Relaxed surfaces of GeCu2S3 (Cc)

Miller indices refer to the conventional cell with roughly a = 6.4 Å, b = 11.2 Å, c = 6.4 Å, beta = 108.4°. A slab's termination, or an adsorbate's site, needn't be the most stable one. Unless it was free, the lattice is the bulk crystal's, which may come from another functional.

A (010) slab (8 Cu, 4 Ge and 12 S atoms), relaxed in r2SCAN+rVV10:
24
Lattice="6.3648 0 0 2.0271 6.0222 0 0 0 23.5295" pbc="T T F"
S 3.093 2.269 6.81
S 7.319 5.349 6.907
Ge 3.464 0.279 7.598
Cu 1.291 3.277 7.62
Cu 4.054 2.872 8.784
S 4.11 5.204 8.901
Cu 8.319 5.966 8.871
S 6.251 2.233 9.018
S 3.109 2.276 10.807
Ge 0.985 2.87 10.818
S 7.252 5.204 10.802
Cu 5.09 6.012 10.8
S 6.238 2.193 12.728
Cu 4.076 3.001 12.73
S 4.122 5.287 12.723
Ge 1.998 5.881 12.711
S 7.264 5.244 14.511
S 3.096 2.193 14.629
Cu 7.306 2.954 14.658
Cu 5.067 5.883 14.746
Cu 0.278 0.266 15.91
Ge 4.477 3.29 15.931
S 6.306 2.338 16.622
S 4.106 5.28 16.72

A (010) slab (12 Cu, 6 Ge and 18 S atoms), relaxed in r2SCAN+rVV10 with the first 20 atoms held:
36
Lattice="6.3648 0 0 2.0271 6.0222 0 0 0 29.1114" pbc="T T F"
Cu 3.131 0.045 10.797
S 3.15 2.324 10.826
Ge 1.064 2.932 10.8
S 7.313 5.232 10.877
S 6.299 2.221 12.652
Cu 4.145 3.056 12.733
S 4.164 5.335 12.704
Ge 2.078 5.943 12.73
Cu 7.351 3.057 14.516
S 7.333 5.319 14.491
Cu 3.155 0.046 14.595
S 3.137 2.308 14.62
Cu 6.313 0.045 16.379
S 6.333 2.324 16.408
Ge 4.247 2.932 16.382
S 4.13 5.232 16.459
S 3.117 2.221 18.234
Cu 7.327 3.056 18.315
S 7.346 5.335 18.286
Ge 5.26 5.943 18.312
S 3.148 2.313 6.816
S 7.388 5.412 6.948
Ge 3.522 0.331 7.628
Cu 1.352 3.329 7.618
Cu 4.11 2.904 8.793
S 4.167 5.24 8.918
Cu 8.377 6.013 8.925
S 6.314 2.284 9.016
S 4.146 5.295 20.096
S 6.335 2.229 20.193
Cu 4.182 3.002 20.187
Cu 8.305 5.915 20.318
Cu 3.521 0.318 21.494
Ge 1.353 3.342 21.483
S 3.192 2.4 22.164
S 7.344 5.324 22.295
